Relaxed point defects in ZrNF (P21/m)

Each is one defect in a periodic cell, named by the atoms that it adds and removes. Nearby atoms may have rearranged, and its site needn't be the most stable one. Unless it was free, the lattice is the bulk crystal's, which may come from another functional.

F in place of one Zr atom (F25N24Zr23, charge -5), loosely relaxed in r2SCAN:
72
Lattice="5.6332 -7.0735 -5.5875 5.6332 7.0735 -5.5875 0.9489 0 10.595" pbc="T T T"
F 9.24 -2.605 -8.195
F 9.057 0.879 -8.144
Zr 8.65 -0.888 -6.686
Zr 8.651 2.65 -6.685
N 6.658 -4.24 -6.008
N 10.717 -0.849 -6.023
N 6.655 -0.848 -5.928
N 6.656 2.612 -5.926
N 8.732 -2.622 -5.544
N 8.685 0.882 -5.48
Zr 6.718 -2.659 -4.78
Zr 10.754 0.881 -4.839
Zr 6.717 4.422 -4.774
Zr 6.689 0.881 -4.724
F 10.275 -0.871 -3.382
F 5.913 -0.688 -3.236
F 5.921 2.464 -3.239
F 6.15 -3.786 -3.072
F 6.131 5.544 -3.069
F 7.938 -2.088 -2.988
F 7.941 3.878 -2.976
F 7.804 0.887 -2.815
F 3.611 -2.702 -2.605
F 3.647 0.889 -2.631
F 5.905 -6.194 -2.311
Zr 7.085 -0.909 -1.36
Zr 11.241 -0.809 -1.403
Zr 7.087 2.676 -1.359
Zr 7.061 -4.611 -1.342
Zr 2.96 -0.848 -1.081
Zr 2.959 2.611 -1.084
N 9.135 -0.912 -0.67
N 9.135 2.677 -0.669
N 5.112 -0.923 -0.509
N 5.114 2.688 -0.51
N 5.086 -4.461 -0.435
N 1.026 -1.07 -0.415
N 7.117 -2.716 -0.263
N 11.073 0.883 -0.308
N 7.116 4.48 -0.258
N 7.095 0.882 -0.214
N 3.099 -2.69 0.046
N 3.129 0.882 -0.035
Zr 9.171 -2.656 0.442
Zr 9.147 0.882 0.451
Zr 5.164 -2.662 0.64
Zr 5.082 0.882 0.601
Zr 5.164 4.426 0.641
F 8.596 -4.423 1.92
F 8.487 -0.937 1.945
F 8.495 2.701 1.947
F 4.463 -0.922 2.126
F 4.459 2.688 2.126
F 4.631 -4.45 2.205
F 6.2 -2.548 2.549
F 6.21 4.295 2.547
F 6.116 0.881 2.569
F 6.238 -6.192 2.696
F 2.565 0.881 3.099
Zr 5.501 -0.9 4.062
Zr 5.503 2.665 4.061
Zr 5.606 -4.499 4.181
Zr 1.426 -0.703 4.243
N 3.528 -0.874 4.888
N 3.528 2.638 4.886
N 5.56 0.882 5.205
N 5.536 -2.614 5.253
N 5.535 4.377 5.251
N 1.507 0.88 5.636
Zr 3.539 -2.653 6.032
Zr 3.614 0.883 6.057
F 2.967 -0.882 7.513

F in place of one Zr atom (F25N24Zr23, charge -2, atomic moments summing to 0.7 μB), loosely relaxed in r2SCAN:
72
Lattice="5.6332 -7.0735 -5.5875 5.6332 7.0735 -5.5875 0.9489 0 10.595" pbc="T T T"
F 9.211 -2.6 -8.185
F 9.242 0.887 -8.129
Zr 8.646 -0.877 -6.667
Zr 8.645 2.647 -6.668
N 6.659 -4.289 -5.974
N 10.73 -0.854 -6.044
N 6.665 -0.869 -5.872
N 6.665 2.639 -5.873
N 8.724 -2.633 -5.517
N 8.686 0.885 -5.478
Zr 10.76 0.885 -4.843
Zr 6.728 -2.673 -4.715
Zr 6.696 0.884 -4.69
Zr 6.728 4.441 -4.716
F 5.636 -6.195 -4.238
F 10.232 -0.913 -3.416
F 5.959 -0.74 -3.214
F 5.958 2.509 -3.216
F 6.088 -3.873 -3.043
F 6.087 5.637 -3.041
F 7.922 -2.237 -2.882
F 7.923 4.003 -2.884
F 7.793 0.884 -2.769
F 3.579 -2.706 -2.598
F 3.612 0.885 -2.593
Zr 11.235 -0.921 -1.462
Zr 7.073 -4.497 -1.289
Zr 7.094 -0.881 -1.336
Zr 7.094 2.65 -1.337
Zr 2.934 -0.905 -1.118
Zr 2.933 2.675 -1.118
N 9.187 -0.843 -0.653
N 9.187 2.612 -0.653
N 5.097 -4.45 -0.458
N 5.096 -0.868 -0.495
N 5.095 2.637 -0.496
N 1.026 -1.015 -0.388
N 7.128 -2.653 -0.194
N 11.194 0.887 -0.235
N 7.127 4.422 -0.194
N 7.117 0.885 -0.133
N 3.082 0.885 -0.033
N 3.092 -2.672 0.07
Zr 9.188 -2.645 0.453
Zr 9.126 0.885 0.554
Zr 5.14 -2.641 0.657
Zr 5.148 0.885 0.676
Zr 5.14 4.41 0.657
F 8.571 -4.408 1.905
F 8.509 -0.851 1.985
F 8.506 2.623 1.984
F 4.478 2.611 2.149
F 4.6 -4.389 2.171
F 4.476 -0.842 2.15
F 6.176 -2.552 2.59
F 6.189 0.884 2.619
F 6.173 4.324 2.59
F 6.135 -6.189 2.703
F 1.911 0.883 2.993
Zr 5.603 -4.382 4.126
Zr 5.533 -0.875 4.091
Zr 5.533 2.645 4.091
Zr 1.44 -0.808 4.299
N 3.528 -0.869 4.879
N 3.529 2.638 4.879
N 5.562 0.885 5.244
N 5.544 -2.625 5.255
N 5.544 4.394 5.254
N 1.49 0.885 5.58
Zr 3.554 -2.66 6.04
Zr 3.592 0.885 6.074
F 2.939 -0.899 7.494

F in place of one Zr atom (F25N24Zr23, charge -4, atomic moments summing to 0.7 μB), loosely relaxed in r2SCAN:
72
Lattice="5.6332 -7.0735 -5.5875 5.6332 7.0735 -5.5875 0.9489 0 10.595" pbc="T T T"
F 9.241 -2.617 -8.199
F 9.071 0.881 -8.141
Zr 8.654 -0.873 -6.688
Zr 8.654 2.635 -6.687
N 6.683 -4.294 -5.978
N 10.716 -0.855 -6.02
N 6.66 -0.859 -5.916
N 6.661 2.622 -5.915
N 8.73 -2.625 -5.547
N 8.682 0.881 -5.482
Zr 6.724 -2.657 -4.766
Zr 10.759 0.881 -4.837
Zr 6.725 4.418 -4.762
Zr 6.684 0.881 -4.721
F 10.27 -0.872 -3.386
F 5.906 -0.693 -3.235
F 5.914 2.47 -3.239
F 6.138 -3.778 -3.068
F 6.13 5.543 -3.069
F 7.934 -2.091 -2.989
F 7.939 3.872 -2.982
F 7.791 0.884 -2.806
F 3.608 -2.693 -2.609
F 3.628 0.886 -2.614
F 5.916 -6.191 -2.31
Zr 7.078 -0.902 -1.365
Zr 11.232 -0.803 -1.407
Zr 7.079 2.668 -1.365
Zr 7.059 -4.605 -1.346
Zr 2.947 -0.913 -1.131
Zr 2.945 2.676 -1.134
N 9.133 -0.9 -0.682
N 9.133 2.665 -0.68
N 5.087 -0.88 -0.502
N 5.087 2.643 -0.504
N 5.083 -4.457 -0.431
N 1.051 -1.015 -0.386
N 7.105 -2.696 -0.268
N 11.083 0.883 -0.306
N 7.104 4.459 -0.266
N 7.093 0.883 -0.188
N 3.08 0.882 -0.059
N 3.097 -2.686 0.043
Zr 9.17 -2.647 0.432
Zr 9.16 0.882 0.46
Zr 5.162 -2.662 0.642
Zr 5.162 4.424 0.643
Zr 5.144 0.882 0.65
F 8.574 -4.41 1.908
F 8.503 -0.935 1.944
F 8.505 2.698 1.945
F 4.477 -0.904 2.127
F 4.472 2.669 2.127
F 4.63 -4.445 2.201
F 6.211 4.305 2.55
F 6.205 -2.552 2.552
F 6.155 0.884 2.577
F 6.235 -6.192 2.699
F 2.574 0.88 3.096
Zr 5.508 -0.908 4.071
Zr 5.509 2.673 4.069
Zr 5.597 -4.505 4.178
Zr 1.425 -0.707 4.24
N 3.529 -0.882 4.888
N 3.529 2.645 4.886
N 5.544 -2.635 5.246
N 5.56 0.882 5.202
N 5.544 4.399 5.244
N 1.51 0.881 5.63
Zr 3.536 -2.662 6.022
Zr 3.615 0.882 6.056
F 2.944 -0.897 7.499

N in place of one Zr atom (F24N25Zr23, charge +1), loosely relaxed in r2SCAN:
72
Lattice="5.6332 -7.0735 -5.5875 5.6332 7.0735 -5.5875 0.9489 0 10.595" pbc="T T T"
F 9.209 0.883 -8.091
Zr 8.615 -0.868 -6.662
Zr 8.618 2.632 -6.663
N 10.688 -0.891 -6.033
N 6.728 -4.985 -5.883
N 6.654 -0.902 -5.791
N 6.657 2.67 -5.793
N 8.597 -2.725 -5.539
N 8.65 0.882 -5.494
Zr 10.737 0.882 -4.858
Zr 6.661 0.885 -4.67
Zr 6.696 -2.647 -4.59
Zr 6.694 4.417 -4.592
F 10.093 -0.859 -3.415
F 6.004 -0.968 -3.216
F 6.004 2.732 -3.217
F 6.044 -4.07 -3.102
F 6.04 5.834 -3.1
F 7.877 -2.478 -2.764
F 7.876 4.244 -2.768
F 7.628 0.883 -2.734
F 3.656 -2.66 -2.57
F 3.67 0.88 -2.583
F 3.654 4.423 -2.569
Zr 11.072 -0.775 -1.437
Zr 7.069 -4.491 -1.294
Zr 7.079 -0.918 -1.279
Zr 7.078 2.683 -1.281
Zr 3.118 -0.958 -1.165
Zr 3.118 2.724 -1.165
N 9.109 -0.91 -0.658
N 9.11 2.675 -0.659
N 5.068 -0.866 -0.472
N 5.068 2.629 -0.472
N 5.058 -4.417 -0.445
N 1.094 -0.334 -0.293
N 10.989 0.884 -0.31
N 7.089 -2.662 -0.099
N 1.616 0.878 -0.094
N 7.079 0.883 -0.089
N 7.089 4.425 -0.1
N 2.967 -2.586 0.047
N 2.967 0.881 0.064
Zr 9.193 -2.647 0.491
Zr 9.161 0.882 0.551
Zr 5.137 -2.678 0.718
Zr 5.194 0.882 0.735
Zr 5.135 4.442 0.715
F 8.575 -4.412 1.976
F 8.542 -0.914 2.003
F 8.542 2.681 2.002
F 4.46 -4.45 2.172
F 4.555 -0.867 2.167
F 4.552 2.63 2.168
F 6.163 -2.696 2.644
F 6.16 4.458 2.643
F 6.112 -6.192 2.673
F 6.223 0.883 2.653
F 1.942 0.881 2.993
Zr 5.442 -4.532 4.149
Zr 5.549 -0.927 4.12
Zr 5.55 2.692 4.121
Zr 1.435 -0.818 4.296
N 3.555 -0.909 4.919
N 3.555 2.674 4.92
N 5.643 -2.75 5.278
N 5.56 0.882 5.26
N 5.641 4.516 5.275
N 1.472 0.883 5.556
Zr 3.56 -2.661 6.076
Zr 3.584 0.882 6.082
F 2.94 -0.902 7.563

N in place of one Zr atom (F24N25Zr23, charge +3), loosely relaxed in r2SCAN:
72
Lattice="5.6332 -7.0735 -5.5875 5.6332 7.0735 -5.5875 0.9489 0 10.595" pbc="T T T"
F 9.296 0.882 -8.123
Zr 8.651 -0.891 -6.663
Zr 8.613 2.632 -6.676
N 10.726 -0.904 -6.022
N 6.657 -4.633 -5.867
N 6.675 -0.939 -5.813
N 6.668 2.61 -5.788
N 8.665 -2.742 -5.55
N 8.671 0.873 -5.513
Zr 10.743 0.877 -4.86
Zr 6.687 0.813 -4.662
Zr 6.72 -2.698 -4.623
Zr 6.703 4.263 -4.549
F 10.027 -0.946 -3.456
F 6.015 -0.959 -3.214
F 5.976 2.629 -3.198
F 6.029 -4.072 -3.111
F 6.13 5.694 -3.064
F 7.877 -2.495 -2.771
F 7.97 3.979 -2.826
F 7.681 0.845 -2.716
F 3.652 -2.665 -2.606
F 3.76 0.9 -2.628
F 3.676 4.362 -2.588
Zr 11.002 -0.93 -1.549
Zr 7.069 -4.487 -1.311
Zr 7.115 -0.93 -1.308
Zr 7.114 2.625 -1.289
Zr 3.248 -0.942 -1.248
Zr 3.116 2.689 -1.198
N 9.182 -0.875 -0.69
N 9.214 2.559 -0.639
N 5.048 -4.381 -0.455
N 5.108 -0.829 -0.502
N 5.072 2.52 -0.472
N 11.316 0.864 -0.326
N 2.553 0.752 -0.194
N 7.116 4.36 -0.159
N 7.113 -2.633 -0.095
N 2.892 -2.505 0.005
N 7.176 0.845 -0.014
N 1.294 1.153 0.001
N 0.336 0.308 0.295
Zr 9.215 -2.691 0.491
Zr 9.23 0.856 0.577
Zr 5.148 -2.68 0.7
Zr 5.139 4.405 0.679
Zr 5.32 0.872 0.78
F 8.572 -4.434 1.952
F 8.617 -0.914 1.977
F 8.558 2.629 1.991
F 4.525 -4.438 2.133
F 4.576 -0.826 2.148
F 4.593 2.565 2.157
F 6.157 -2.687 2.648
F 6.151 4.47 2.626
F 6.1 -6.303 2.677
F 6.307 0.873 2.702
F 1.911 0.88 2.985
Zr 5.466 -4.366 4.082
Zr 5.549 -0.894 4.122
Zr 5.57 2.624 4.115
Zr 1.45 -0.8 4.302
N 3.533 -0.903 4.929
N 3.567 2.675 4.908
N 5.587 -2.694 5.263
N 5.565 0.867 5.268
N 5.662 4.495 5.251
N 1.471 0.911 5.551
Zr 3.555 -2.661 6.072
Zr 3.585 0.883 6.093
F 2.927 -0.867 7.583

N in place of one Zr atom (F24N25Zr23, charge -1), loosely relaxed in r2SCAN:
72
Lattice="5.6332 -7.0735 -5.5875 5.6332 7.0735 -5.5875 0.9489 0 10.595" pbc="T T T"
F 9.182 -2.713 -8.122
F 9.241 0.912 -8.104
Zr 8.635 2.595 -6.672
Zr 8.626 -0.884 -6.647
N 6.663 -4.295 -5.969
N 10.705 -0.846 -6.006
N 6.647 -0.868 -5.851
N 6.664 2.673 -5.811
N 8.703 -2.642 -5.503
N 8.665 0.893 -5.466
Zr 10.754 0.884 -4.824
Zr 6.681 -2.708 -4.702
Zr 6.662 0.868 -4.673
Zr 6.734 4.422 -4.642
F 10.156 -0.862 -3.386
F 5.95 -0.774 -3.197
F 5.943 2.604 -3.204
F 6.008 -3.973 -3.073
F 6.012 5.657 -3.029
F 7.923 4.018 -2.901
F 7.847 -2.378 -2.816
F 7.728 0.893 -2.75
F 3.679 -2.642 -2.649
F 3.624 0.869 -2.581
Zr 11.111 -0.791 -1.401
Zr 7.045 -4.457 -1.291
Zr 3.148 -1.011 -1.283
Zr 7.089 -0.894 -1.321
Zr 7.051 2.647 -1.304
Zr 2.896 2.671 -1.098
N 9.148 -0.903 -0.687
N 9.119 2.649 -0.666
N 5.078 -0.863 -0.51
N 5.067 -4.423 -0.447
N 5.022 2.581 -0.431
N 1.204 -0.679 -0.27
N 11.087 0.875 -0.298
N 7.067 4.425 -0.212
N 7.094 -2.634 -0.126
N 7.1 0.864 -0.104
N 3.036 -2.627 -0.022
N 2.906 0.721 0.104
Zr 9.193 -2.644 0.485
Zr 9.198 0.899 0.511
N 1.98 -0.075 0.62
Zr 5.131 -2.659 0.685
Zr 5.196 0.88 0.733
Zr 5.114 4.409 0.692
F 8.546 -4.454 1.923
F 8.595 -0.882 1.972
F 8.555 2.696 1.986
F 4.469 -0.772 2.145
F 4.618 -4.395 2.188
F 4.505 2.606 2.19
F 6.152 -2.486 2.582
F 6.246 0.914 2.639
F 6.172 4.393 2.626
F 6.175 -6.217 2.697
F 1.799 0.937 3.008
Zr 5.519 -0.891 4.096
Zr 5.544 2.689 4.121
Zr 5.583 -4.49 4.175
Zr 1.406 -0.779 4.299
N 3.497 -0.847 4.869
N 3.533 2.684 4.895
N 5.522 -2.631 5.251
N 5.549 0.908 5.255
N 5.609 4.476 5.3
N 1.467 0.919 5.577
Zr 3.531 -2.66 6.009
Zr 3.573 0.904 6.067
F 2.913 -0.938 7.492

N in place of one Zr atom (F24N25Zr23, charge -3), loosely relaxed in r2SCAN:
72
Lattice="5.6332 -7.0735 -5.5875 5.6332 7.0735 -5.5875 0.9489 0 10.595" pbc="T T T"
F 9.274 -2.602 -8.165
F 9.243 0.851 -8.105
Zr 8.65 -0.851 -6.638
Zr 8.615 2.677 -6.626
N 10.741 -0.847 -6.023
N 6.581 5.916 -5.922
N 6.753 -4.566 -5.821
N 6.668 -0.916 -5.843
N 6.638 2.599 -5.845
N 8.751 -2.611 -5.487
N 8.673 0.875 -5.452
Zr 10.763 0.899 -4.823
Zr 6.769 -2.802 -4.7
Zr 6.68 0.845 -4.669
Zr 6.673 4.406 -4.654
F 10.212 -0.886 -3.373
F 5.999 -0.812 -3.193
F 5.991 2.547 -3.173
F 5.987 -4 -3.058
F 6.024 5.742 -3.044
F 7.852 -2.432 -2.836
F 7.878 4.171 -2.764
F 7.764 0.879 -2.737
F 3.694 0.896 -2.569
F 3.526 -2.579 -2.517
Zr 11.188 -0.881 -1.387
Zr 7.035 -4.495 -1.286
Zr 7.04 -0.887 -1.282
Zr 7.121 2.668 -1.278
Zr 3.162 2.777 -1.189
Zr 2.796 -0.771 -1.017
N 9.098 -0.924 -0.642
N 1.829 1.344 -0.61
N 9.156 2.666 -0.617
N 5.161 2.716 -0.475
N 5.065 -4.454 -0.417
N 5.013 -0.843 -0.446
N 11.058 0.84 -0.312
N 7.056 -2.666 -0.172
N 7.086 0.886 -0.105
N 7.15 4.453 -0.102
N 3.046 -2.675 0.115
N 2.981 1.049 0.185
Zr 9.145 -2.671 0.466
Zr 9.179 0.846 0.522
Zr 5.085 -2.617 0.698
Zr 5.058 0.928 0.652
Zr 5.181 4.461 0.724
F 8.6 -4.372 1.916
F 8.531 -0.902 2.004
F 8.571 2.643 2.007
F 4.503 -4.474 2.232
F 4.472 -0.94 2.207
F 4.485 2.665 2.169
F 6.173 -2.653 2.613
F 6.108 0.857 2.616
F 6.176 4.337 2.646
F 6.186 -6.173 2.697
F 1.836 0.876 2.984
Zr 5.554 -0.94 4.123
Zr 5.509 2.636 4.121
Zr 5.512 -4.549 4.192
Zr 1.446 -0.825 4.31
N 3.552 -0.89 4.93
N 3.489 2.606 4.88
N 5.603 -2.705 5.278
N 5.557 0.855 5.276
N 5.486 4.339 5.32
N 1.483 0.878 5.579
Zr 3.585 -2.652 6.097
Zr 3.586 0.877 6.104
F 2.894 -0.796 7.556

N in place of one Zr atom (F24N25Zr23, charge -5), loosely relaxed in r2SCAN:
72
Lattice="5.6332 -7.0735 -5.5875 5.6332 7.0735 -5.5875 0.9489 0 10.595" pbc="T T T"
F 9.182 -2.602 -8.153
F 9.248 0.888 -8.074
Zr 8.637 -0.852 -6.642
Zr 8.605 2.678 -6.593
N 6.659 -4.206 -5.997
N 10.729 -0.814 -6.034
N 6.656 -0.843 -5.862
N 6.646 2.547 -5.855
N 8.725 -2.58 -5.493
N 8.7 0.879 -5.403
Zr 10.788 0.886 -4.811
Zr 6.712 -2.675 -4.73
Zr 6.697 0.869 -4.658
Zr 6.649 4.414 -4.693
F 10.404 -1.005 -3.328
F 6.143 2.668 -3.214
F 6.102 -3.91 -3.054
F 5.892 -0.627 -3.132
F 5.927 5.691 -2.999
F 7.875 -2.145 -2.897
F 3.826 1.488 -2.794
F 7.818 0.906 -2.74
F 7.905 4.336 -2.688
F 3.579 -2.695 -2.484
Zr 7.055 -4.517 -1.271
Zr 7.08 -0.86 -1.285
Zr 11.274 -0.782 -1.286
Zr 7.118 2.732 -1.257
Zr 2.969 2.67 -1.114
Zr 2.933 -0.906 -0.927
N 9.146 -0.872 -0.614
N 9.137 2.741 -0.59
N 5.136 2.753 -0.468
N 5.099 -4.471 -0.416
N 5.112 -0.927 -0.428
N 7.118 -2.677 -0.204
N 7.098 0.926 -0.153
N 11.06 0.962 -0.226
N 3.184 0.951 -0.132
N 7.143 4.511 -0.086
N 1.054 -0.776 0.032
N 3.108 -2.735 0.239
Zr 9.166 -2.643 0.478
Zr 9.169 0.92 0.538
Zr 5.074 0.936 0.644
Zr 5.163 -2.651 0.711
Zr 5.129 4.462 0.67
F 8.397 -4.323 1.913
F 8.517 -0.834 2.003
F 8.564 2.636 2.02
F 4.427 -0.794 2.187
F 4.252 2.335 2.224
F 4.622 -4.422 2.255
F 6.119 3.825 2.413
F 6.169 -2.473 2.602
F 6.208 0.867 2.624
F 6.209 -6.188 2.755
F 1.774 0.874 2.956
N 7.547 5.322 3.917
Zr 5.507 -0.87 4.104
Zr 5.516 2.632 4.089
Zr 5.601 -4.465 4.238
Zr 1.444 -0.838 4.283
N 3.524 -0.84 4.906
N 3.501 2.65 4.867
N 5.555 0.879 5.245
N 5.544 -2.581 5.325
N 5.497 4.358 5.315
N 1.5 0.873 5.591
Zr 3.579 -2.61 6.12
Zr 3.616 0.949 6.076
F 3.352 -0.581 7.589

N in place of one Zr atom (F24N25Zr23, charge +2, atomic moments summing to 0.7 μB), loosely relaxed in r2SCAN:
72
Lattice="5.6332 -7.0735 -5.5875 5.6332 7.0735 -5.5875 0.9489 0 10.595" pbc="T T T"
F 9.284 0.881 -8.108
Zr 8.646 -0.891 -6.665
Zr 8.611 2.635 -6.678
N 10.722 -0.897 -6.015
N 6.662 -4.617 -5.839
N 6.675 -0.935 -5.821
N 6.668 2.618 -5.787
N 8.67 -2.731 -5.559
N 8.668 0.875 -5.505
Zr 10.741 0.877 -4.853
Zr 6.687 0.81 -4.666
Zr 6.726 -2.734 -4.636
Zr 6.699 4.288 -4.557
F 10.057 -0.892 -3.448
F 6.018 -0.943 -3.209
F 5.98 2.634 -3.203
F 6.03 -4.069 -3.095
F 6.09 5.637 -3.012
F 7.884 -2.494 -2.78
F 7.972 3.991 -2.835
F 7.689 0.85 -2.724
F 3.65 -2.675 -2.612
F 3.792 0.905 -2.649
F 3.65 4.355 -2.591
Zr 11.047 -0.89 -1.53
Zr 7.07 -4.489 -1.305
Zr 3.251 -0.922 -1.257
Zr 7.123 -0.922 -1.308
Zr 7.109 2.624 -1.292
Zr 3.077 2.663 -1.201
N 9.189 -0.882 -0.682
N 9.204 2.57 -0.655
N 5.048 -4.383 -0.454
N 5.123 -0.842 -0.505
N 5.057 2.527 -0.479
N 2.53 0.728 -0.253
N 11.292 0.878 -0.255
N 7.112 4.36 -0.161
N 7.12 -2.641 -0.097
N 2.89 -2.506 -0.007
N 7.166 0.848 -0.032
N 1.306 1.157 0.124
N 0.316 0.267 0.368
Zr 9.222 -2.687 0.48
Zr 9.251 0.855 0.562
Zr 5.151 -2.677 0.692
Zr 5.128 4.4 0.671
Zr 5.307 0.873 0.756
F 8.572 -4.459 1.929
F 8.611 -0.909 1.975
F 8.555 2.636 1.989
F 4.525 -4.438 2.136
F 4.577 -0.837 2.142
F 4.578 2.569 2.153
F 6.165 -2.691 2.641
F 6.14 4.47 2.617
F 6.127 -6.255 2.692
F 6.296 0.879 2.685
F 1.909 0.865 2.997
Zr 5.485 -4.393 4.091
Zr 5.554 -0.902 4.114
Zr 5.569 2.628 4.105
Zr 1.446 -0.808 4.313
N 3.537 -0.905 4.916
N 3.568 2.672 4.896
N 5.665 4.488 5.243
N 5.588 -2.692 5.258
N 5.566 0.867 5.255
N 1.47 0.911 5.557
Zr 3.563 -2.67 6.057
Zr 3.59 0.877 6.084
F 2.945 -0.866 7.553

N in place of one Zr atom (F24N25Zr23, charge +4, atomic moments summing to 0.7 μB), loosely relaxed in r2SCAN:
72
Lattice="5.6332 -7.0735 -5.5875 5.6332 7.0735 -5.5875 0.9489 0 10.595" pbc="T T T"
F 9.281 0.881 -8.139
Zr 8.653 -0.877 -6.664
Zr 8.61 2.624 -6.68
N 10.723 -0.905 -6.026
N 6.673 -4.629 -5.879
N 6.676 -0.933 -5.806
N 6.665 2.615 -5.786
N 8.668 -2.745 -5.552
N 8.672 0.873 -5.512
Zr 10.739 0.878 -4.859
Zr 6.686 0.825 -4.66
Zr 6.727 -2.662 -4.614
Zr 6.702 4.261 -4.542
F 10.028 -0.957 -3.463
F 6.004 -0.964 -3.212
F 5.976 2.631 -3.194
F 6.043 -4.064 -3.123
F 6.123 5.708 -3.077
F 7.887 -2.474 -2.771
F 7.964 3.997 -2.815
F 7.674 0.841 -2.711
F 3.671 -2.673 -2.608
F 3.723 0.888 -2.609
F 3.697 4.364 -2.597
Zr 10.989 -0.98 -1.561
Zr 7.063 -4.494 -1.313
Zr 3.265 -0.98 -1.267
Zr 7.11 -0.937 -1.31
Zr 7.118 2.629 -1.292
Zr 3.16 2.732 -1.225
N 9.185 -0.866 -0.69
N 9.229 2.538 -0.64
N 5.044 -4.384 -0.454
N 5.103 -0.823 -0.501
N 5.078 2.516 -0.474
N 11.38 0.848 -0.305
N 2.559 0.757 -0.183
N 7.121 4.351 -0.16
N 7.11 -2.631 -0.1
N 2.892 -2.507 0.003
N 7.175 0.842 0.003
N 1.345 1.193 -0.022
N 0.336 0.291 0.281
Zr 9.202 -2.7 0.493
Zr 9.175 0.853 0.579
Zr 5.147 -2.684 0.701
Zr 5.147 4.414 0.679
Zr 5.322 0.871 0.786
F 8.566 -4.425 1.96
F 8.608 -0.934 1.983
F 8.55 2.643 1.988
F 4.517 -4.419 2.134
F 4.58 -0.825 2.145
F 4.596 2.554 2.152
F 6.146 4.467 2.63
F 6.056 -6.282 2.728
F 6.161 -2.692 2.653
F 6.31 0.867 2.708
F 1.9 0.877 2.979
Zr 5.465 -4.337 4.075
Zr 5.548 -0.882 4.122
Zr 5.564 2.61 4.116
Zr 1.448 -0.802 4.299
N 3.537 -0.908 4.928
N 3.559 2.671 4.909
N 5.594 -2.697 5.262
N 5.561 0.866 5.279
N 5.654 4.488 5.25
N 1.466 0.905 5.555
Zr 3.555 -2.657 6.07
Zr 3.572 0.878 6.094
F 2.922 -0.895 7.582

N in place of one Zr atom (F24N25Zr23, charge -2, atomic moments summing to 0.7 μB), loosely relaxed in r2SCAN:
72
Lattice="5.6332 -7.0735 -5.5875 5.6332 7.0735 -5.5875 0.9489 0 10.595" pbc="T T T"
F 9.175 -2.691 -8.126
F 9.242 0.898 -8.114
Zr 8.635 2.609 -6.673
Zr 8.621 -0.891 -6.646
N 6.631 -4.27 -5.966
N 10.703 -0.851 -6.015
N 6.645 -0.86 -5.852
N 6.671 2.685 -5.81
N 8.696 -2.642 -5.492
N 8.667 0.889 -5.469
Zr 10.758 0.881 -4.834
Zr 6.674 -2.695 -4.701
Zr 6.675 0.888 -4.672
Zr 6.767 4.504 -4.673
F 10.187 -0.86 -3.378
F 5.97 -0.773 -3.195
F 5.96 2.56 -3.188
F 6.014 -3.971 -3.068
F 5.976 5.689 -3.042
F 7.891 4.097 -2.871
F 7.858 -2.382 -2.813
F 7.758 0.886 -2.752
F 3.653 -2.654 -2.635
F 3.644 0.843 -2.591
Zr 11.167 -0.772 -1.399
Zr 7.059 -4.464 -1.288
Zr 7.098 -0.9 -1.311
Zr 7.046 2.648 -1.299
Zr 3.121 -0.974 -1.245
Zr 2.868 2.639 -1.065
N 9.155 -0.898 -0.667
N 9.107 2.666 -0.662
N 5.084 -4.442 -0.453
N 5.1 -0.898 -0.499
N 5.021 2.592 -0.433
N 1.146 -0.725 -0.321
N 11.074 0.902 -0.303
N 7.062 4.432 -0.204
N 7.117 -2.652 -0.126
N 7.088 0.867 -0.115
N 3.079 -2.668 -0.005
N 2.914 0.742 0.056
Zr 9.205 -2.638 0.484
Zr 9.19 0.899 0.507
N 1.999 -0.149 0.619
Zr 5.135 -2.668 0.681
Zr 5.153 0.863 0.711
Zr 5.108 4.404 0.691
F 8.568 -0.874 1.979
F 8.542 2.681 1.988
F 4.468 -0.784 2.148
F 4.582 -4.404 2.185
F 4.494 2.618 2.193
F 6.139 -2.51 2.594
F 6.221 0.908 2.625
F 6.182 4.374 2.613
F 6.181 -6.182 2.685
F 1.832 0.933 3.005
Zr 5.519 -0.881 4.1
Zr 5.555 2.7 4.124
Zr 5.564 -4.474 4.173
Zr 1.404 -0.791 4.287
N 3.497 -0.848 4.865
N 3.543 2.676 4.902
N 5.512 -2.614 5.267
N 5.556 0.908 5.255
N 5.612 4.476 5.286
N 1.475 0.905 5.57
Zr 3.525 -2.653 6.02
Zr 3.579 0.898 6.066
F 2.915 -0.929 7.492
F 2.926 2.595 7.527
